Relaxed structures from a DFT study of Sb on Te's site at the perfect screw dislocation in CdTe (F-43m)

They can include metastable forms and reference structures, such as a clean host or a free molecule. Learned potentials proposed many of the starting structures, and made any amorphous part.

The defect in the perfect supercell (Cd288SbTe287, net moment 1 μB), relaxed in r2SCAN:
576
Lattice="24.0947 -22.7167 0 24.0947 22.7167 0 0 0 18.5481" pbc="T T T"
Te 24.099 -19.874 0
Cd 26.775 -18.93 0.001
Te 18.738 -16.09 0.002
Te 26.771 -16.09 0.001
Cd 21.415 -15.143 0.001
Cd 29.447 -15.145 0.001
Te 13.385 -12.308 0
Te 21.414 -12.303 0.001
Te 29.442 -12.306 0.001
Cd 16.061 -11.359 0
Cd 24.091 -11.356 0.001
Cd 32.119 -11.36 0.003
Te 16.061 -8.519 0
Te 24.09 -8.517 0.001
Te 32.111 -8.523 0.006
Cd 10.708 -7.574 -0.001
Cd 18.738 -7.571 0.001
Cd 26.767 -7.571 0.002
Cd 34.782 -7.559 0.011
Te 10.71 -4.734 -0.001
Te 18.74 -4.731 0.001
Te 26.773 -4.731 0.001
Te 34.809 -4.729 0.027
Cd 5.357 -3.788 -0.001
Cd 13.387 -3.786 0
Cd 21.417 -3.783 0.001
Cd 29.453 -3.789 0
Te 37.489 -0.99 0.018
Te 5.359 -0.948 0
Te 13.388 -0.946 0
Te 21.418 -0.943 0.001
Te 29.453 -0.948 0.003
Te 45.523 -0.939 0.003
Cd 0.009 0.003 0.002
Cd 8.035 -0.001 0
Cd 16.064 0.003 0
Cd 24.096 0.002 0.002
Cd 32.135 -0.008 0.003
Te 8.035 2.839 0.001
Te 16.064 2.844 -0.001
Te 24.095 2.842 0.001
Te 32.13 2.833 0.003
Te 40.158 2.837 0.004
Cd 10.711 3.787 0.001
Cd 18.74 3.794 -0.001
Cd 26.774 3.786 0.002
Cd 34.811 3.771 -0.001
Cd 42.834 3.786 0.002
Te 10.71 6.627 0
Te 26.772 6.626 0
Te 34.806 6.614 0
Cd 13.387 7.576 0
Cd 29.45 7.57 0.001
Cd 37.48 7.568 0.001
Te 13.383 10.417 0
Te 29.449 10.41 -0.001
Cd 32.127 11.354 0
Te 32.126 14.194 -0.001
Cd 22.757 -18.93 2.318
Te 22.754 -16.09 2.319
Te 30.787 -16.092 2.319
Cd 17.401 -15.144 2.32
Cd 25.431 -15.144 2.319
Te 17.399 -12.304 2.319
Te 25.428 -12.305 2.32
Te 33.462 -12.306 2.319
Cd 12.046 -11.361 2.318
Cd 20.076 -11.356 2.32
Cd 28.105 -11.359 2.32
Cd 36.136 -11.352 2.319
Te 12.046 -8.521 2.318
Te 20.076 -8.516 2.319
Te 28.101 -8.52 2.322
Te 36.141 -8.515 2.317
Cd 14.723 -7.572 2.318
Cd 22.753 -7.569 2.32
Cd 30.777 -7.574 2.324
Cd 38.82 -7.564 2.312
Te 6.696 -4.736 2.317
Te 14.725 -4.732 2.318
Te 22.755 -4.729 2.32
Te 30.777 -4.735 2.326
Cd 9.372 -3.788 2.318
Cd 17.402 -3.784 2.319
Cd 25.433 -3.784 2.319
Cd 33.455 -3.79 2.33
Cd 41.501 -3.791 2.306
Te 1.344 -0.946 2.32
Te 9.373 -0.948 2.319
Te 17.403 -0.944 2.318
Te 25.435 -0.944 2.321
Te 33.468 -0.95 2.327
Te 41.497 -0.948 2.317
Cd 4.021 -0.001 2.319
Cd 12.05 0 2.319
Cd 20.08 0.004 2.319
Cd 28.114 -0.001 2.321
Cd 36.151 -0.012 2.318
Cd 44.171 0 2.317
Te 4.019 2.839 2.319
Te 12.05 2.84 2.319
Te 20.079 2.845 2.317
Te 28.113 2.839 2.321
Te 36.145 2.831 2.322
Te 44.175 2.841 2.319
Cd 6.695 3.786 2.319
Cd 14.726 3.789 2.318
Cd 22.758 3.79 2.319
Cd 30.791 3.782 2.32
Cd 38.82 3.785 2.321
Te 14.725 6.63 2.318
Te 22.756 6.63 2.316
Te 30.789 6.622 2.319
Te 38.819 6.625 2.32
Cd 9.369 7.572 2.319
Cd 17.397 7.59 2.308
Cd 25.434 7.573 2.318
Cd 33.467 7.564 2.318
Te 17.391 10.434 2.298
Te 25.432 10.413 2.315
Te 33.465 10.405 2.318
Cd 20.072 11.373 2.308
Cd 28.11 11.357 2.317
Te 20.062 14.213 2.297
Te 28.109 14.196 2.315
Cd 22.744 15.149 2.308
Cd 30.788 15.14 2.318
Te 22.755 17.988 2.311
Cd 25.434 18.931 2.314
Te 38.823 -4.731 2.373
Te 24.096 -19.876 4.637
Cd 26.773 -18.931 4.637
Te 18.739 -16.091 4.638
Te 26.771 -16.091 4.637
Cd 21.416 -15.144 4.638
Cd 29.448 -15.144 4.637
Te 13.384 -12.306 4.638
Te 21.414 -12.304 4.638
Te 29.446 -12.305 4.638
Cd 16.061 -11.358 4.638
Cd 24.091 -11.357 4.638
Cd 32.123 -11.358 4.638
Te 16.061 -8.518 4.637
Te 24.089 -8.517 4.639
Te 32.124 -8.519 4.638
Cd 10.707 -7.575 4.637
Cd 18.737 -7.57 4.638
Cd 26.766 -7.572 4.64
Cd 34.803 -7.572 4.636
Te 10.71 -4.735 4.636
Te 18.74 -4.73 4.638
Te 26.765 -4.732 4.641
Te 34.796 -4.733 4.649
Te 42.841 -4.73 4.63
Cd 5.357 -3.789 4.635
Cd 13.387 -3.786 4.637
Cd 21.417 -3.782 4.638
Cd 29.442 -3.785 4.643
Te 5.358 -0.949 4.637
Te 13.389 -0.947 4.637
Te 21.419 -0.942 4.638
Te 29.45 -0.946 4.642
Te 45.514 -0.945 4.635
Cd 0.002 0.001 4.636
Cd 8.034 -0.001 4.637
Cd 16.065 0.002 4.637
Cd 24.097 0.003 4.639
Cd 32.129 -0.003 4.643
Cd 40.161 -0.004 4.635
Te 8.033 2.838 4.637
Te 16.064 2.842 4.636
Te 24.096 2.843 4.638
Te 32.128 2.837 4.642
Te 40.159 2.838 4.638
Cd 10.71 3.786 4.637
Cd 18.74 3.795 4.633
Cd 26.775 3.786 4.639
Cd 34.806 3.78 4.64
Cd 42.835 3.786 4.637
Te 10.708 6.625 4.637
Te 18.737 6.636 4.626
Te 26.772 6.626 4.637
Te 34.804 6.621 4.639
Cd 13.384 7.574 4.637
Cd 21.415 7.58 4.632
Cd 29.451 7.569 4.638
Cd 37.481 7.57 4.639
Te 13.384 10.413 4.634
Te 21.412 10.42 4.625
Te 29.448 10.409 4.636
Cd 16.061 11.358 4.631
Cd 24.091 11.362 4.631
Cd 32.127 11.351 4.638
Te 16.065 14.195 4.627
Te 24.088 14.201 4.626
Te 32.126 14.192 4.636
Cd 18.74 15.149 4.63
Cd 26.768 15.143 4.632
Te 26.774 17.983 4.632
Cd 21.422 18.932 4.633
Cd 37.469 -3.778 4.665
Te 37.48 -0.941 4.651
Cd 38.819 -7.577 6.945
Cd 41.504 -3.785 6.949
Te 17.403 10.409 6.946
Cd 20.079 11.361 6.949
Te 20.08 14.199 6.947
Cd 22.758 15.146 6.95
Te 22.764 17.985 6.949
Cd 22.757 -18.93 6.955
Te 22.755 -16.09 6.956
Te 30.787 -16.092 6.955
Cd 17.401 -15.144 6.956
Cd 25.432 -15.144 6.956
Te 17.399 -12.304 6.956
Te 25.43 -12.304 6.956
Te 33.463 -12.305 6.955
Cd 12.046 -11.361 6.956
Cd 20.076 -11.357 6.956
Cd 28.107 -11.358 6.956
Te 12.046 -8.521 6.956
Te 20.075 -8.517 6.956
Te 28.107 -8.519 6.957
Te 36.141 -8.52 6.954
Cd 14.722 -7.572 6.956
Cd 22.751 -7.569 6.957
Cd 30.785 -7.574 6.956
Te 6.695 -4.737 6.953
Te 14.725 -4.732 6.956
Te 22.753 -4.729 6.958
Te 30.78 -4.734 6.961
Te 38.829 -4.739 6.957
Cd 9.372 -3.789 6.955
Cd 17.402 -3.784 6.956
Cd 25.431 -3.783 6.96
Cd 33.456 -3.789 6.963
Te 1.341 -0.946 6.954
Te 9.373 -0.949 6.955
Te 17.403 -0.944 6.956
Te 25.435 -0.943 6.959
Te 33.466 -0.949 6.965
Te 41.5 -0.946 6.955
Cd 4.018 0 6.955
Cd 12.049 -0.001 6.955
Cd 20.079 0.007 6.955
Cd 28.114 0 6.962
Cd 36.141 0.004 6.967
Cd 44.177 0 6.955
Te 4.017 2.839 6.955
Te 12.049 2.838 6.955
Te 20.078 2.847 6.953
Te 28.112 2.84 6.959
Te 36.143 2.841 6.963
Te 44.175 2.84 6.956
Cd 6.694 3.785 6.955
Cd 14.725 3.787 6.955
Cd 22.756 3.792 6.955
Cd 30.791 3.782 6.962
Cd 38.823 3.784 6.957
Te 14.724 6.626 6.954
Te 22.753 6.632 6.952
Te 30.789 6.622 6.959
Te 38.819 6.624 6.957
Cd 9.369 7.572 6.955
Cd 17.401 7.57 6.951
Cd 25.432 7.574 6.954
Cd 33.468 7.562 6.961
Te 25.429 10.414 6.951
Te 33.465 10.403 6.957
Cd 12.046 11.358 6.954
Cd 28.108 11.357 6.954
Te 28.107 14.196 6.952
Cd 30.785 15.14 6.954
Cd 25.439 18.932 6.952
Te 24.096 -19.876 9.274
Cd 26.773 -18.93 9.274
Te 18.739 -16.091 9.274
Te 26.771 -16.091 9.274
Cd 21.416 -15.144 9.274
Cd 29.448 -15.145 9.274
Te 13.384 -12.308 9.275
Te 21.414 -12.304 9.274
Te 29.446 -12.305 9.274
Cd 16.061 -11.359 9.274
Cd 24.091 -11.357 9.274
Cd 32.123 -11.358 9.273
Te 16.06 -8.519 9.274
Te 24.089 -8.517 9.274
Te 32.124 -8.519 9.274
Cd 10.707 -7.575 9.274
Cd 18.737 -7.57 9.275
Cd 26.766 -7.571 9.273
Cd 34.804 -7.577 9.274
Te 10.71 -4.735 9.274
Te 18.739 -4.73 9.275
Te 26.77 -4.731 9.278
Te 34.8 -4.736 9.279
Te 42.848 -4.733 9.262
Cd 5.359 -3.788 9.272
Cd 13.386 -3.787 9.274
Cd 21.416 -3.781 9.276
Cd 29.448 -3.786 9.282
Cd 37.472 -3.783 9.251
Te 5.359 -0.948 9.272
Te 13.388 -0.947 9.274
Te 21.417 -0.941 9.275
Te 29.453 -0.946 9.281
Te 37.485 -0.947 9.283
Te 45.516 -0.945 9.274
Cd 0.003 0.001 9.273
Cd 8.035 -0.001 9.273
Cd 16.064 0.001 9.274
Cd 24.095 0.004 9.277
Cd 32.133 -0.005 9.287
Cd 40.166 -0.004 9.277
Te 8.033 2.838 9.273
Te 16.064 2.841 9.273
Te 24.094 2.844 9.274
Te 32.129 2.834 9.283
Te 40.159 2.837 9.275
Cd 10.71 3.785 9.273
Cd 18.741 3.79 9.274
Cd 26.772 3.787 9.277
Cd 34.809 3.772 9.29
Cd 42.836 3.786 9.274
Te 10.708 6.625 9.273
Te 18.739 6.631 9.273
Te 26.77 6.627 9.274
Te 34.806 6.614 9.281
Cd 13.384 7.572 9.272
Cd 21.416 7.578 9.273
Cd 29.449 7.57 9.276
Cd 37.48 7.569 9.275
Te 13.384 10.411 9.272
Te 21.414 10.417 9.272
Te 29.447 10.41 9.273
Cd 16.063 11.352 9.264
Cd 24.093 11.36 9.271
Cd 32.126 11.353 9.275
Te 16.07 14.188 9.257
Te 24.091 14.199 9.271
Te 32.125 14.193 9.273
Cd 18.744 15.146 9.267
Cd 26.77 15.143 9.272
Te 26.777 17.983 9.27
Cd 21.428 18.932 9.267
Te 38.847 -4.749 11.534
Cd 22.757 -18.93 11.593
Te 22.754 -16.09 11.592
Te 30.787 -16.092 11.592
Cd 17.4 -15.145 11.592
Cd 25.431 -15.144 11.592
Te 17.399 -12.305 11.593
Te 25.428 -12.304 11.592
Te 33.462 -12.306 11.591
Cd 20.076 -11.357 11.592
Cd 28.105 -11.359 11.592
Cd 36.137 -11.356 11.589
Te 12.046 -8.522 11.592
Te 20.076 -8.517 11.593
Te 28.101 -8.519 11.592
Te 36.142 -8.518 11.593
Cd 14.722 -7.573 11.593
Cd 22.753 -7.569 11.593
Cd 30.778 -7.575 11.589
Cd 38.828 -7.587 11.575
Te 6.695 -4.736 11.592
Te 14.724 -4.733 11.593
Te 22.755 -4.729 11.594
Te 30.789 -4.735 11.599
Cd 9.372 -3.788 11.592
Cd 17.401 -3.784 11.594
Cd 25.433 -3.784 11.597
Cd 33.469 -3.795 11.603
Cd 41.524 -3.791 11.591
Te 33.475 -0.955 11.606
Te 1.346 -0.946 11.589
Te 9.373 -0.948 11.592
Te 17.402 -0.944 11.593
Te 25.434 -0.944 11.595
Te 41.5 -0.949 11.596
Cd 4.022 0 11.591
Cd 12.049 -0.001 11.592
Cd 20.079 0.005 11.594
Cd 28.113 0 11.599
Cd 36.162 -0.031 11.622
Cd 44.175 0 11.594
Te 4.019 2.84 11.591
Te 12.049 2.839 11.592
Te 20.078 2.845 11.594
Te 28.111 2.839 11.596
Te 36.151 2.814 11.607
Te 44.175 2.841 11.592
Cd 6.695 3.786 11.592
Cd 14.725 3.787 11.592
Cd 22.756 3.79 11.594
Cd 30.789 3.782 11.6
Cd 38.821 3.783 11.594
Te 14.725 6.627 11.59
Te 22.754 6.63 11.592
Te 30.788 6.622 11.595
Te 38.818 6.622 11.594
Cd 9.369 7.571 11.591
Cd 17.4 7.578 11.592
Cd 25.433 7.574 11.593
Cd 33.466 7.565 11.598
Te 17.399 10.419 11.591
Te 25.431 10.414 11.591
Te 33.464 10.405 11.594
Cd 20.076 11.368 11.591
Cd 28.109 11.358 11.592
Cd 36.14 11.355 11.593
Te 20.071 14.206 11.595
Te 28.109 14.197 11.591
Cd 22.75 15.147 11.59
Cd 30.787 15.141 11.591
Te 22.767 17.986 11.585
Cd 25.442 18.932 11.589
Te 24.1 -19.873 13.91
Cd 26.776 -18.93 13.91
Te 18.738 -16.091 13.911
Te 26.77 -16.09 13.911
Cd 21.415 -15.143 13.911
Cd 29.447 -15.146 13.91
Te 13.384 -12.309 13.911
Te 21.414 -12.303 13.911
Te 29.442 -12.307 13.91
Cd 16.061 -11.36 13.911
Cd 24.091 -11.357 13.911
Cd 32.118 -11.362 13.908
Te 16.061 -8.52 13.911
Te 24.09 -8.517 13.911
Te 32.108 -8.524 13.908
Cd 10.707 -7.574 13.911
Cd 18.737 -7.571 13.912
Cd 26.768 -7.571 13.912
Cd 34.781 -7.575 13.903
Te 10.71 -4.734 13.911
Te 18.739 -4.731 13.912
Te 26.774 -4.731 13.914
Te 34.821 -4.739 13.917
Te 42.85 -4.711 13.916
Cd 37.548 -3.894 13.885
Cd 5.357 -3.788 13.91
Cd 13.386 -3.786 13.911
Cd 21.416 -3.783 13.913
Cd 29.453 -3.788 13.92
Te 37.505 -1.014 13.935
Te 5.358 -0.948 13.91
Te 13.388 -0.946 13.911
Te 21.418 -0.943 13.912
Te 29.453 -0.948 13.916
Te 45.525 -0.939 13.907
Cd 0.011 0.004 13.908
Cd 8.035 -0.001 13.91
Cd 16.064 0.003 13.912
Cd 24.095 0.002 13.914
Cd 32.133 -0.008 13.924
Cd 40.162 -0.006 13.921
Te 8.034 2.838 13.911
Te 16.064 2.843 13.911
Te 24.094 2.842 13.912
Te 32.129 2.833 13.917
Te 40.157 2.836 13.911
Cd 10.71 3.785 13.91
Cd 18.74 3.793 13.912
Cd 26.773 3.787 13.914
Cd 34.81 3.771 13.922
Cd 42.835 3.784 13.911
Te 10.708 6.624 13.91
Te 18.738 6.634 13.912
Te 26.771 6.626 13.911
Te 34.806 6.612 13.915
Cd 13.385 7.571 13.908
Cd 21.417 7.579 13.91
Cd 29.449 7.57 13.913
Cd 37.48 7.567 13.913
Te 13.383 10.412 13.907
Te 21.414 10.418 13.909
Te 29.448 10.41 13.91
Cd 16.056 11.371 13.906
Cd 24.093 11.362 13.909
Cd 32.126 11.354 13.912
Te 16.05 14.213 13.914
Te 24.091 14.201 13.909
Te 32.126 14.194 13.91
Cd 26.769 15.145 13.909
Cd 18.728 15.173 13.911
Te 26.775 17.984 13.91
Cd 21.429 18.937 13.902
Cd 22.769 -18.918 16.229
Te 22.759 -16.08 16.23
Te 30.781 -16.097 16.23
Cd 17.401 -15.146 16.23
Cd 25.436 -15.139 16.23
Te 17.399 -12.306 16.23
Te 25.43 -12.3 16.23
Te 33.444 -12.32 16.229
Cd 12.046 -11.361 16.23
Cd 20.076 -11.358 16.23
Cd 28.108 -11.356 16.23
Te 36.077 -8.555 16.231
Te 12.046 -8.521 16.229
Te 20.075 -8.518 16.23
Te 28.105 -8.517 16.231
Cd 14.723 -7.573 16.23
Cd 22.753 -7.57 16.23
Cd 30.782 -7.572 16.232
Cd 38.703 -7.532 16.18
Te 6.695 -4.735 16.229
Te 14.725 -4.733 16.23
Te 22.755 -4.73 16.231
Te 30.799 -4.733 16.233
Sb 38.831 -4.718 16.246
Cd 9.372 -3.787 16.229
Cd 17.401 -3.784 16.23
Cd 25.433 -3.785 16.232
Cd 33.488 -3.799 16.247
Cd 41.418 -3.736 16.198
Te 33.477 -0.957 16.237
Te 1.343 -0.946 16.229
Te 9.373 -0.947 16.229
Te 17.403 -0.944 16.23
Te 25.434 -0.945 16.232
Te 41.534 -0.9 16.233
Cd 4.02 -0.002 16.229
Cd 12.049 0.001 16.23
Cd 20.079 0.004 16.231
Cd 28.113 -0.001 16.234
Cd 36.167 -0.035 16.247
Cd 44.208 0.027 16.229
Te 4.016 2.837 16.23
Te 12.049 2.841 16.23
Te 20.079 2.845 16.23
Te 28.112 2.839 16.232
Te 36.151 2.811 16.234
Te 44.186 2.863 16.23
Cd 6.693 3.78 16.23
Cd 14.725 3.79 16.229
Cd 22.757 3.79 16.23
Cd 30.79 3.782 16.234
Cd 38.821 3.78 16.233
Te 14.724 6.631 16.229
Te 22.755 6.63 16.228
Te 30.788 6.622 16.231
Te 38.819 6.62 16.231
Cd 9.363 7.559 16.229
Cd 17.398 7.586 16.229
Cd 25.433 7.574 16.23
Cd 33.467 7.565 16.231
Te 17.396 10.428 16.226
Te 25.432 10.413 16.227
Te 33.465 10.405 16.23
Cd 12.028 11.324 16.227
Cd 20.076 11.373 16.225
Cd 28.11 11.358 16.229
Te 20.069 14.21 16.225
Te 28.109 14.197 16.228
Cd 30.787 15.142 16.229
Cd 22.748 15.151 16.226
Te 22.758 17.989 16.227
Cd 25.435 18.931 16.228
Te 42.824 -4.703 18.516
Cd 37.542 -3.87 18.543
Cd 40.15 -0.006 18.545
Te 18.739 6.635 18.544
Cd 21.418 7.58 18.546
Te 21.414 10.419 18.542
Cd 16.048 11.4 18.53
Cd 24.093 11.362 18.545
Te 16.028 14.249 18.502
Te 24.091 14.201 18.543
Cd 26.769 15.144 18.546
Cd 18.717 15.18 18.53
Te 26.775 17.984 18.546
Cd 21.41 18.937 18.542
